Relaxed structures from a DFT study of interstitial Ni at the Lomer edge dislocation in Si (Fd-3m)

They can include metastable forms and reference structures, such as a clean host or a free molecule. Learned potentials proposed many of the starting structures, and made any amorphous part.

The defect in the dipole's cell (NiSi560), relaxed in r2SCAN:
561
Lattice="19.118 -19.3038 -1.9265 19.1181 19.3038 1.9234 0 0 15.3992" pbc="T T T"
Si 19.232 -17.212 0.026
Si 17.398 -15.837 0.002
Si 21.24 -15.844 0.006
Si 15.893 -11.681 -0.001
Si 19.627 -11.739 -0.001
Si 23.469 -11.731 -0.001
Si 12.126 -11.558 -0.002
Si 25.447 -10.369 -0.002
Si 10.194 -10.293 -0.001
Si 14.049 -10.294 -0.001
Si 17.781 -10.319 -0.001
Si 21.549 -10.346 -0.002
Si 8.27 -6.472 -0.001
Si 12.112 -6.472 -0.001
Si 15.822 -6.311 -0.001
Si 19.524 -6.196 -0.002
Si 23.385 -6.17 -0.002
Si 31.229 -6.061 -0.002
Si 27.328 -6.046 -0.002
Si 10.191 -5.238 -0.001
Si 6.487 -5.022 -0.001
Si 13.895 -5.023 -0.001
Si 17.573 -4.816 -0.002
Si 21.386 -4.807 -0.002
Si 33.283 -4.778 -0.002
Si 25.272 -4.743 -0.003
Si 29.276 -4.583 -0.002
Ni 34.072 -1.588 -0.005
Si 9.009 -1.246 -0.001
Si 11.389 -1.247 -0.001
Si 5.431 -0.766 0
Si 14.976 -0.764 -0.002
Si 1.589 -0.716 0
Si 18.848 -0.709 -0.002
Si 22.723 -0.667 -0.002
Si 31.908 -0.672 -0.003
Si 36.122 -0.553 -0.003
Si 26.67 -0.547 -0.002
Si 18.85 -18.589 1.924
Si 17.582 -14.483 1.927
Si 21.405 -14.483 1.932
Si 19.533 -13.105 1.925
Si 23.402 -13.128 1.927
Si 15.828 -12.991 1.925
Si 10.193 -9.013 1.924
Si 14.047 -9.01 1.924
Si 17.78 -8.984 1.924
Si 21.546 -8.956 1.924
Si 25.442 -8.937 1.924
Si 29.303 -8.932 1.927
Si 8.261 -7.747 1.924
Si 12.124 -7.747 1.924
Si 15.891 -7.623 1.924
Si 19.623 -7.562 1.923
Si 23.463 -7.571 1.924
Si 27.366 -7.488 1.925
Si 10.193 -3.992 1.924
Si 6.583 -3.722 1.925
Si 13.804 -3.723 1.924
Si 17.384 -3.459 1.923
Si 21.206 -3.437 1.923
Si 25.14 -3.346 1.923
Si 33.398 -3.314 1.856
Si 29.247 -3.139 1.938
Si 8.505 -2.477 1.924
Si 11.882 -2.479 1.925
Si 4.988 -2.097 1.924
Si 15.399 -2.097 1.923
Si 19.192 -2.053 1.924
Si 23.044 -2.021 1.924
Si 35.595 -1.954 1.862
Si 27.029 -1.902 1.925
Si 31.461 -1.935 1.942
Si 7.945 1.897 1.925
Si 12.45 1.896 1.924
Si 3.949 2.025 1.927
Si 16.451 2.022 1.923
Si 20.31 2.055 1.923
Si 24.108 2.098 1.922
Si 34.536 2.094 1.927
Si 27.639 2.464 1.91
Si 31.021 2.471 1.927
Si 10.197 3.112 1.925
Si 6.051 3.346 1.925
Si 14.345 3.343 1.924
Si 18.292 3.438 1.924
Si 22.12 3.461 1.923
Si 25.714 3.713 1.917
Si 32.939 3.719 1.922
Si 29.326 3.982 1.918
Si 8.256 7.483 1.924
Si 12.129 7.484 1.924
Si 16.036 7.572 1.924
Si 19.878 7.565 1.923
Si 23.613 7.623 1.922
Si 27.381 7.745 1.922
Si 10.191 8.927 1.924
Si 14.055 8.936 1.924
Si 17.953 8.959 1.924
Si 21.723 8.985 1.923
Si 25.457 9.008 1.923
Si 23.676 12.995 1.923
Si 16.096 13.142 1.924
Si 19.968 13.111 1.924
Si 18.1 14.499 1.924
Si 21.923 14.49 1.923
Si 19.198 -17.247 3.849
Si 21.216 -15.865 3.848
Si 17.385 -15.846 3.847
Si 15.892 -11.68 3.85
Si 12.125 -11.559 3.847
Si 10.193 -10.294 3.848
Si 14.047 -10.294 3.849
Si 17.781 -10.319 3.849
Si 21.549 -10.346 3.849
Si 8.272 -6.473 3.849
Si 12.113 -6.472 3.849
Si 15.823 -6.31 3.849
Si 19.526 -6.194 3.848
Si 23.389 -6.168 3.849
Si 31.278 -6.018 3.836
Si 10.192 -5.238 3.849
Si 6.489 -5.023 3.849
Si 13.896 -5.023 3.849
Si 17.574 -4.815 3.848
Si 21.389 -4.806 3.848
Si 25.279 -4.742 3.849
Si 33.351 -4.706 3.823
Si 9.003 -1.244 3.849
Si 11.384 -1.245 3.849
Si 5.411 -0.765 3.85
Si 14.975 -0.764 3.848
Si 1.539 -0.708 3.848
Si 18.846 -0.709 3.849
Si 22.718 -0.667 3.848
Si 35.896 -0.658 3.832
Si 31.945 -0.556 3.838
Si 26.658 -0.545 3.849
Si 7.547 0.546 3.849
Si 12.841 0.545 3.849
Si 3.605 0.67 3.85
Si 16.783 0.669 3.849
Si 20.655 0.712 3.848
Si 24.527 0.766 3.849
Si 34.082 0.762 3.843
Si 28.12 1.242 3.845
Si 30.502 1.242 3.85
Si 10.195 4.573 3.85
Si 14.219 4.741 3.849
Si 18.112 4.809 3.848
Si 21.929 4.817 3.848
Si 25.613 5.017 3.843
Si 33.021 5.023 3.846
Si 29.317 5.231 3.843
Si 12.156 6.037 3.85
Si 16.11 6.169 3.849
Si 19.976 6.197 3.848
Si 23.685 6.307 3.845
Si 27.396 6.467 3.845
Si 31.235 6.469 3.845
Si 21.721 10.322 3.848
Si 25.455 10.293 3.847
Si 14.052 10.372 3.848
Si 17.951 10.351 3.848
Si 16.031 11.738 3.848
Si 19.876 11.744 3.848
Si 23.612 11.681 3.847
Si 22.116 15.847 3.848
Si 18.274 15.88 3.837
Si 20.304 17.253 3.847
Si 19.626 -11.74 3.85
Si 23.469 -11.73 3.851
Si 25.447 -10.369 3.851
Si 27.337 -6.046 3.854
Si 29.291 -4.588 3.856
Si 6.173 4.743 3.851
Si 8.234 6.037 3.85
Si 12.117 11.814 3.854
Si 18.848 -18.59 5.773
Si 17.574 -14.49 5.773
Si 21.394 -14.495 5.773
Si 19.527 -13.11 5.773
Si 23.395 -13.136 5.772
Si 15.824 -12.994 5.773
Si 10.193 -9.014 5.774
Si 14.047 -9.01 5.773
Si 17.781 -8.983 5.773
Si 21.548 -8.955 5.773
Si 25.446 -8.935 5.775
Si 29.314 -8.92 5.77
Si 8.261 -7.748 5.774
Si 12.123 -7.747 5.774
Si 15.891 -7.623 5.774
Si 19.624 -7.561 5.773
Si 23.466 -7.57 5.773
Si 27.369 -7.488 5.776
Si 10.192 -3.992 5.774
Si 6.582 -3.722 5.774
Si 13.804 -3.722 5.774
Si 17.386 -3.459 5.773
Si 21.212 -3.436 5.773
Si 25.157 -3.342 5.773
Si 33.465 -3.333 5.768
Si 29.305 -3.114 5.772
Si 8.504 -2.477 5.774
Si 11.881 -2.478 5.774
Si 4.986 -2.098 5.774
Si 15.399 -2.098 5.773
Si 19.195 -2.052 5.773
Si 23.052 -2.02 5.773
Si 35.569 -2.012 5.764
Si 27.052 -1.895 5.773
Si 31.562 -1.896 5.771
Si 7.939 1.896 5.774
Si 12.448 1.896 5.774
Si 3.938 2.022 5.775
Si 16.45 2.023 5.774
Si 20.307 2.056 5.773
Si 24.102 2.1 5.773
Si 34.513 2.095 5.769
Si 27.622 2.476 5.77
Si 31.001 2.476 5.773
Si 10.194 3.111 5.774
Si 6.045 3.344 5.774
Si 14.343 3.344 5.774
Si 18.29 3.439 5.774
Si 22.116 3.462 5.774
Si 25.701 3.721 5.772
Si 32.922 3.722 5.771
Si 29.311 3.99 5.771
Si 8.255 7.483 5.777
Si 12.13 7.485 5.775
Si 16.036 7.573 5.774
Si 19.878 7.566 5.773
Si 23.614 7.622 5.771
Si 27.381 7.743 5.771
Si 10.19 8.925 5.777
Si 14.055 8.938 5.774
Si 17.953 8.96 5.773
Si 21.724 8.985 5.772
Si 25.457 9.008 5.772
Si 23.68 12.994 5.772
Si 16.109 13.148 5.767
Si 19.972 13.116 5.77
Si 18.107 14.508 5.766
Si 21.928 14.489 5.772
Si 19.198 -17.247 7.697
Si 21.216 -15.865 7.697
Si 17.385 -15.846 7.699
Si 15.892 -11.68 7.697
Si 19.626 -11.74 7.695
Si 23.469 -11.731 7.694
Si 12.125 -11.559 7.699
Si 25.447 -10.371 7.695
Si 10.193 -10.294 7.699
Si 14.048 -10.294 7.698
Si 17.781 -10.319 7.697
Si 21.549 -10.346 7.696
Si 8.272 -6.473 7.699
Si 12.113 -6.472 7.698
Si 15.824 -6.31 7.698
Si 19.527 -6.194 7.698
Si 23.393 -6.167 7.697
Si 27.346 -6.036 7.697
Si 31.275 -6.028 7.697
Si 10.192 -5.238 7.699
Si 6.489 -5.023 7.699
Si 13.896 -5.023 7.698
Si 17.575 -4.815 7.698
Si 21.391 -4.806 7.698
Si 25.284 -4.74 7.697
Si 33.337 -4.733 7.697
Si 29.308 -4.572 7.697
Si 9.002 -1.245 7.698
Si 11.384 -1.244 7.699
Si 5.41 -0.765 7.699
Si 14.975 -0.764 7.698
Si 1.538 -0.709 7.699
Si 18.847 -0.709 7.698
Si 22.719 -0.666 7.698
Si 35.903 -0.663 7.696
Si 26.661 -0.545 7.697
Si 31.956 -0.547 7.697
Si 7.545 0.545 7.699
Si 12.841 0.545 7.699
Si 3.603 0.668 7.699
Si 16.783 0.669 7.698
Si 20.655 0.712 7.698
Si 24.527 0.766 7.698
Si 34.092 0.764 7.696
Si 28.119 1.244 7.697
Si 30.501 1.244 7.698
Si 10.194 4.573 7.699
Si 6.169 4.741 7.7
Si 14.218 4.742 7.699
Si 18.111 4.81 7.699
Si 21.926 4.819 7.698
Si 25.607 5.023 7.698
Si 33.015 5.023 7.697
Si 29.311 5.236 7.697
Si 8.232 6.036 7.7
Si 12.156 6.037 7.699
Si 16.109 6.171 7.699
Si 19.974 6.199 7.699
Si 23.68 6.311 7.698
Si 27.391 6.471 7.697
Si 31.231 6.471 7.697
Si 21.722 10.322 7.697
Si 25.456 10.291 7.698
Si 14.057 10.376 7.698
Si 17.952 10.355 7.697
Si 16.034 11.744 7.696
Si 19.877 11.747 7.696
Si 23.613 11.68 7.697
Si 12.135 11.834 7.693
Si 22.116 15.845 7.698
Si 18.288 15.872 7.695
Si 20.307 17.252 7.697
Si 18.85 -18.589 9.622
Si 17.582 -14.483 9.619
Si 21.405 -14.484 9.613
Si 19.533 -13.105 9.62
Si 23.402 -13.129 9.618
Si 15.828 -12.991 9.622
Si 10.193 -9.013 9.624
Si 14.048 -9.01 9.623
Si 17.781 -8.984 9.622
Si 21.548 -8.956 9.621
Si 25.444 -8.937 9.619
Si 29.314 -8.92 9.624
Si 8.261 -7.748 9.624
Si 12.124 -7.747 9.623
Si 15.891 -7.623 9.623
Si 19.624 -7.562 9.622
Si 23.465 -7.571 9.621
Si 27.368 -7.489 9.618
Si 10.192 -3.992 9.624
Si 6.582 -3.722 9.624
Si 13.803 -3.722 9.623
Si 17.386 -3.459 9.623
Si 21.212 -3.436 9.622
Si 25.157 -3.342 9.622
Si 33.465 -3.333 9.627
Si 29.305 -3.114 9.623
Si 8.504 -2.477 9.623
Si 11.881 -2.478 9.624
Si 4.985 -2.098 9.624
Si 15.4 -2.098 9.623
Si 19.195 -2.053 9.623
Si 23.052 -2.02 9.622
Si 35.569 -2.012 9.629
Si 27.052 -1.895 9.622
Si 31.562 -1.896 9.623
Si 7.939 1.896 9.623
Si 12.448 1.896 9.623
Si 3.938 2.022 9.623
Si 16.45 2.023 9.623
Si 20.307 2.056 9.623
Si 24.102 2.1 9.623
Si 34.513 2.095 9.623
Si 27.622 2.476 9.623
Si 31.001 2.476 9.622
Si 10.194 3.111 9.623
Si 6.044 3.342 9.623
Si 14.343 3.343 9.624
Si 18.29 3.439 9.623
Si 22.116 3.462 9.623
Si 25.701 3.721 9.623
Si 32.922 3.722 9.622
Si 29.311 3.99 9.623
Si 8.26 7.488 9.623
Si 12.132 7.487 9.623
Si 16.036 7.575 9.624
Si 19.877 7.568 9.624
Si 23.613 7.623 9.624
Si 27.381 7.743 9.624
Si 10.198 8.934 9.623
Si 14.057 8.941 9.624
Si 17.953 8.964 9.624
Si 21.723 8.987 9.624
Si 25.457 9.008 9.624
Si 23.679 12.994 9.622
Si 16.109 13.143 9.624
Si 19.973 13.113 9.623
Si 18.11 14.504 9.623
Si 21.927 14.489 9.623
Si 19.232 -17.213 11.52
Si 17.398 -15.837 11.543
Si 21.24 -15.845 11.538
Si 15.893 -11.681 11.548
Si 19.627 -11.74 11.546
Si 23.469 -11.731 11.545
Si 12.126 -11.558 11.548
Si 25.447 -10.37 11.545
Si 10.194 -10.293 11.549
Si 14.049 -10.294 11.548
Si 17.781 -10.319 11.547
Si 21.549 -10.346 11.546
Si 8.272 -6.473 11.549
Si 12.113 -6.472 11.548
Si 15.823 -6.311 11.548
Si 19.526 -6.195 11.547
Si 23.389 -6.169 11.546
Si 27.336 -6.047 11.54
Si 10.192 -5.238 11.548
Si 6.489 -5.023 11.549
Si 13.896 -5.024 11.548
Si 17.574 -4.816 11.547
Si 21.389 -4.807 11.547
Si 25.279 -4.742 11.545
Si 29.29 -4.588 11.538
Si 9.003 -1.245 11.548
Si 11.384 -1.245 11.549
Si 5.411 -0.765 11.549
Si 14.975 -0.764 11.548
Si 1.539 -0.708 11.55
Si 18.846 -0.709 11.548
Si 22.718 -0.667 11.547
Si 26.658 -0.545 11.546
Si 7.547 0.545 11.548
Si 12.841 0.545 11.548
Si 3.605 0.669 11.549
Si 16.783 0.669 11.548
Si 20.655 0.712 11.547
Si 24.527 0.766 11.547
Si 28.12 1.242 11.549
Si 30.502 1.242 11.545
Si 10.196 4.574 11.547
Si 6.173 4.743 11.546
Si 14.219 4.742 11.548
Si 18.112 4.81 11.548
Si 21.928 4.818 11.548
Si 33.021 5.023 11.547
Si 8.234 6.037 11.546
Si 12.157 6.037 11.548
Si 16.11 6.171 11.548
Si 19.976 6.199 11.548
Si 23.684 6.308 11.549
Si 27.396 6.468 11.55
Si 31.235 6.469 11.548
Si 21.721 10.324 11.549
Si 25.456 10.293 11.548
Si 14.056 10.376 11.55
Si 23.612 11.682 11.548
Si 22.116 15.845 11.548
Si 20.307 17.252 11.549
Si 31.278 -6.018 11.558
Si 33.351 -4.706 11.572
Si 35.896 -0.658 11.561
Si 31.945 -0.556 11.556
Si 34.082 0.762 11.55
Si 25.613 5.018 11.552
Si 29.316 5.231 11.552
Si 17.952 10.355 11.551
Si 16.033 11.744 11.552
Si 19.876 11.748 11.551
Si 12.135 11.834 11.554
Si 18.288 15.872 11.551
Si 18.987 -18.51 13.473
Si 17.582 -14.485 13.472
Si 21.402 -14.485 13.472
Si 19.532 -13.105 13.472
Si 23.401 -13.13 13.472
Si 15.827 -12.993 13.473
Si 10.193 -9.012 13.473
Si 14.048 -9.01 13.473
Si 17.78 -8.984 13.473
Si 21.547 -8.956 13.471
Si 25.442 -8.937 13.471
Si 29.303 -8.933 13.467
Si 8.261 -7.747 13.474
Si 12.124 -7.747 13.473
Si 15.891 -7.623 13.473
Si 19.623 -7.562 13.472
Si 23.463 -7.571 13.471
Si 27.366 -7.488 13.469
Si 10.193 -3.992 13.473
Si 6.583 -3.722 13.473
Si 13.804 -3.723 13.473
Si 17.384 -3.46 13.472
Si 21.206 -3.437 13.472
Si 25.14 -3.346 13.471
Si 33.397 -3.314 13.538
Si 29.246 -3.139 13.456
Si 8.505 -2.477 13.473
Si 11.882 -2.479 13.473
Si 4.988 -2.096 13.475
Si 15.399 -2.098 13.473
Si 19.192 -2.053 13.472
Si 23.044 -2.022 13.472
Si 35.596 -1.953 13.531
Si 27.029 -1.902 13.469
Si 31.461 -1.936 13.453
Si 7.945 1.897 13.472
Si 12.45 1.896 13.473
Si 3.949 2.025 13.471
Si 16.451 2.023 13.473
Si 20.31 2.055 13.473
Si 24.108 2.098 13.473
Si 34.536 2.094 13.466
Si 27.639 2.465 13.483
Si 31.021 2.471 13.468
Si 10.197 3.112 13.472
Si 6.051 3.346 13.471
Si 14.345 3.344 13.473
Si 18.292 3.439 13.473
Si 22.12 3.461 13.473
Si 25.714 3.713 13.477
Si 32.939 3.719 13.471
Si 29.326 3.982 13.477
Si 8.256 7.482 13.471
Si 12.13 7.485 13.473
Si 16.036 7.573 13.474
Si 19.878 7.566 13.473
Si 23.613 7.623 13.473
Si 27.381 7.745 13.473
Si 10.19 8.925 13.47
Si 14.055 8.938 13.473
Si 17.953 8.96 13.474
Si 21.723 8.986 13.473
Si 25.457 9.009 13.473
Si 23.679 12.994 13.473
Si 16.109 13.148 13.481
Si 19.971 13.117 13.477
Si 18.107 14.508 13.481
Si 21.927 14.49 13.474
Si 7.558 0.547 15.398
Si 12.842 0.545 15.398
Si 3.633 0.672 15.399
Si 16.784 0.669 15.398
Si 20.658 0.711 15.397
Si 24.534 0.764 15.397
Si 34.196 0.769 15.396
Si 28.166 1.217 15.396
Si 30.576 1.228 15.397
Si 10.195 4.573 15.398
Si 6.173 4.742 15.398
Si 14.219 4.741 15.398
Si 18.112 4.809 15.398
Si 21.929 4.817 15.398
Si 25.612 5.021 15.397
Si 33.02 5.021 15.396
Si 29.318 5.235 15.397
Si 8.233 6.037 15.398
Si 12.156 6.037 15.398
Si 16.11 6.169 15.398
Si 19.976 6.197 15.398
Si 23.683 6.309 15.397
Si 27.395 6.469 15.397
Si 31.236 6.471 15.396
Si 21.721 10.322 15.398
Si 25.455 10.294 15.398
Si 14.051 10.372 15.399
Si 17.951 10.351 15.399
Si 16.031 11.738 15.4
Si 19.876 11.744 15.398
Si 23.611 11.682 15.398
Si 12.117 11.814 15.393
Si 22.116 15.847 15.398
Si 18.275 15.88 15.41
Si 20.305 17.253 15.398
